Relaxed structures: In0.0625Al0.9375As/AlAs0.8125Sb0.1875 on In0.75Al0.25P(001)

Each layer is strained to the substrate's lattice, and an alloy is one quasirandom cell.

Bulk In0.0625Al0.9375As, strained in its (001) plane (In0.0625Al0.9375As), relaxed in r2SCAN+rVV10:
{"group": "P-4m2", "cell": {"a": 8.174, "c": 11.202}, "sites": [["Al", "1b", 0.5, 0.5, 0], ["Al", "1c", 0.5, 0.5, 0.5], ["Al", "1d", 0, 0, 0.5], ["Al", "2g", 0, 0.5, 0.4996], ["Al", "2g", 0, 0.5, 0.9999], ["Al", "8l", 0.2517, 0.252, 0.2521], ["As", "4j", 0, 0.25, 0.375], ["As", "4j", 0, 0.2619, 0.8673], ["As", "4k", 0.25, 0.5, 0.1251], ["As", "4k", 0.2513, 0.5, 0.6229], ["In", "1a", 0, 0, 0]]}

A superlattice of the two layers (46 Al, 44 As, 2 In and 4 Sb atoms), relaxed in r2SCAN:
96
Lattice="8.1741 0 0 0 8.1741 0 0 0 34.015" pbc="T T T"
In 0 0.003 0.689
Al 0 4.076 0.696
Al 4.087 0.104 0.751
Al 4.087 3.989 0.751
As 2.03 4.066 2.128
As 6.145 4.066 2.128
As 2.124 0.02 2.211
As 6.05 0.02 2.211
Al 2.061 6.115 3.532
Al 6.113 6.115 3.532
Al 2.037 2.06 3.572
Al 6.137 2.06 3.572
As 4.087 2.055 4.949
As 0 6.132 4.913
As 4.087 6.121 4.939
As 0 2.044 4.961
Al 4.087 -0.001 6.328
Al 0 4.098 6.331
Al 4.087 4.09 6.325
Al 0 8.165 6.334
As 2.056 4.091 7.707
As 6.118 4.091 7.707
As 2.045 8.171 7.73
As 6.129 8.171 7.73
Al 2.059 2.058 9.106
Al 6.115 2.058 9.106
Al 2.06 6.118 9.11
Al 6.114 6.118 9.11
As 0 2.139 10.449
As 0 6.036 10.45
As 4.087 2.043 10.53
As 4.087 6.132 10.529
In 0 0 11.944
Al 0 4.088 11.933
Al 4.087 4.09 11.928
Al 4.087 8.172 11.933
As 2.048 4.091 13.332
As 6.126 4.091 13.332
As 2.148 8.17 13.426
As 6.026 8.17 13.426
Al 2.071 2.064 14.751
Al 6.103 2.064 14.751
Al 2.062 6.11 14.769
Al 6.113 6.11 14.769
As 0 2.046 16.094
As 0 6.127 16.144
As 4.087 2.065 16.175
As 4.087 6.11 16.183
Al 0 0.027 17.508
Al 4.087 0.002 17.545
Al 0 4.06 17.515
Al 4.087 4.085 17.582
As 2.028 0.024 18.919
As 6.146 0.024 18.919
As 2.021 4.063 18.934
As 6.153 4.063 18.934
Al 1.951 6.134 20.271
Al 6.223 6.134 20.271
Al 2.044 2.041 20.364
Al 6.13 2.041 20.364
As 0 2.042 21.744
As 0 6.132 21.745
As 4.087 2.043 21.789
Sb 4.087 6.131 21.784
Al 0 0.005 23.133
Al 0 4.081 23.134
Al 4.087 0.095 23.29
Al 4.087 3.992 23.291
As 1.983 0.015 24.6
As 6.191 0.015 24.6
As 1.984 4.071 24.605
As 6.19 4.071 24.605
Al 1.919 2.04 26.007
Al 6.255 2.04 26.007
Al 1.935 6.134 25.987
Al 6.239 6.134 25.987
As 0 2.04 27.514
Sb 4.087 2.03 27.489
As 0 6.134 27.51
Sb 4.087 6.143 27.49
Al 0 0.015 28.924
Al 0 4.072 28.911
Al 4.087 0 29.127
Al 4.087 4.086 29.081
As 1.982 0.018 30.422
As 6.193 0.018 30.422
As 2.001 4.067 30.38
As 6.174 4.067 30.38
Al 2.029 2.061 31.835
Al 6.145 2.061 31.835
Al 1.94 6.111 31.754
Al 6.234 6.111 31.754
As 4.087 2.047 33.248
As 0 2.143 33.213
As 0 6.025 33.222
Sb 4.087 6.133 33.258
